Relaxed crystal structures

NaGaSn5 (C2), relaxed in r2SCAN:
{"group": "C2", "cell": {"a": 6.515, "b": 11.088, "c": 6.151, "beta": 90.93}, "sites": [["Na", "2a", 0, 0, 0], ["Ga", "2a", 0, 0.3096, 0], ["Sn", "2b", 0, 0.8498, 0.5], ["Sn", "4c", 0.1323, 0.4575, 0.3206], ["Sn", "4c", 0.1613, 0.7014, 0.1621]]}

Mg2Sn5 (I-4m2), relaxed in r2SCAN:
{"group": "I-4m2", "cell": {"a": 4.658, "c": 20.565}, "sites": [["Mg", "2a", 0, 0, 0], ["Mg", "2b", 0, 0, 0.5], ["Sn", "4f", 0, 0.5, 0.0855], ["Sn", "4e", 0, 0, 0.1697], ["Sn", "2d", 0, 0.5, 0.75]]}

LiInSn5 (I-4m2), relaxed in r2SCAN:
{"group": "I-4m2", "cell": {"a": 4.684, "c": 19.912}, "sites": [["Li", "2a", 0, 0, 0], ["In", "2b", 0, 0, 0.5], ["Sn", "4f", 0, 0.5, 0.0849], ["Sn", "4e", 0, 0, 0.1683], ["Sn", "2d", 0, 0.5, 0.75]]}

LiAlSn5 (Imm2), relaxed in r2SCAN:
{"group": "Imm2", "cell": {"a": 4.602, "b": 13.836, "c": 6.495}, "sites": [["Al", "2a", 0, 0, 0], ["Li", "2a", 0, 0, 0.4866], ["Sn", "2b", 0, 0.5, 0.7205], ["Sn", "4d", 0, 0.1638, 0.7708], ["Sn", "4d", 0, 0.3367, 1.0048]]}

Na2ZnSn5 (C2), relaxed in r2SCAN:
{"group": "C2", "cell": {"a": 6.605, "b": 10.991, "c": 6.259, "beta": 89.99}, "sites": [["Na", "2a", 0, 0, 0], ["Na", "2b", 0, 0.1873, 0.5], ["Zn", "2a", 0, 0.3189, 0], ["Sn", "2b", 0, 0.8675, 0.5], ["Sn", "4c", 0.1239, 0.4696, 0.3138], ["Sn", "4c", 0.1601, 0.7163, 0.154]]}

Zn3Sn7 (P-1), relaxed in r2SCAN:
{"group": "P-1", "cell": {"a": 4.598, "b": 4.594, "c": 31.616, "alpha": 84.62, "beta": 95.05, "gamma": 119.81}, "sites": [["Sn", "2i", 0.3388, 0.6598, 0.0154], ["Sn", "2i", 0.373, 0.6173, 0.1058], ["Sn", "2i", 0.0507, -0.0632, 0.1365], ["Sn", "2i", 0.0859, -0.1046, 0.227], ["Sn", "2i", 0.7636, 0.2148, 0.2579], ["Sn", "2i", 0.7955, 0.1607, 0.3486], ["Sn", "2i", 0.4734, 0.4794, 0.3825], ["Zn", "2i", 0.4833, 0.69, 0.464], ["Zn", "2i", 0.1497, 0.0163, 0.4629], ["Zn", "2i", 0.8221, 0.3567, 0.4611]]}

Zn2AlSn7 (P-1), relaxed in r2SCAN:
{"group": "P-1", "cell": {"a": 4.57, "b": 4.587, "c": 32.738, "alpha": 89.54, "beta": 91.59, "gamma": 120.11}, "sites": [["Sn", "2i", 0.3374, 0.6679, 0.015], ["Sn", "2i", 0.3579, 0.6737, 0.1018], ["Sn", "2i", 0.0327, 0.0094, 0.1318], ["Sn", "2i", 0.0516, 0.0139, 0.2185], ["Sn", "2i", 0.7263, 0.3495, 0.2486], ["Sn", "2i", 0.7403, 0.3577, 0.3352], ["Sn", "2i", 0.4151, 0.6938, 0.3661], ["Al", "2i", 0.4794, 0.6756, 0.4488], ["Zn", "2i", 0.155, 0.0146, 0.4645], ["Zn", "2i", 0.8072, 0.3403, 0.4677]]}

Al3Sn7 (C2/m), relaxed in r2SCAN:
{"group": "C2/m", "cell": {"a": 8.003, "b": 4.651, "c": 32.778, "beta": 90.28}, "sites": [["Al", "4i", 0.0491, 0, 0.4599], ["Al", "4i", 0.2789, 0, 0.5254], ["Al", "4i", 0.3898, 0, 0.4437], ["Sn", "4i", 0.0013, 0, 0.1304], ["Sn", "4i", 0.0033, 0, 0.2172], ["Sn", "4i", 0.3304, 0, 0.7537], ["Sn", "4i", 0.3319, 0, 0.6669], ["Sn", "4i", 0.3332, 0, 0.0146], ["Sn", "4i", 0.3336, 0, 0.3623], ["Sn", "4i", 0.335, 0, 0.1013]]}

Zn2AlSn5 (P-1), relaxed in r2SCAN:
{"group": "P-1", "cell": {"a": 4.548, "b": 4.571, "c": 25.202, "alpha": 89.45, "beta": 86.77, "gamma": 120.09}, "sites": [["Sn", "2i", 0.3251, 0.6617, 0.0198], ["Sn", "2i", 0.2734, 0.6287, 0.1326], ["Sn", "2i", 0.9236, 0.9521, 0.1723], ["Sn", "2i", 0.8682, 0.924, 0.2851], ["Sn", "2i", 0.5181, 0.2477, 0.3258], ["Al", "2i", 0.5221, 0.1988, 0.4334], ["Zn", "2i", 0.1849, 0.5311, 0.4537], ["Zn", "2i", 0.8344, 0.8553, 0.4581]]}
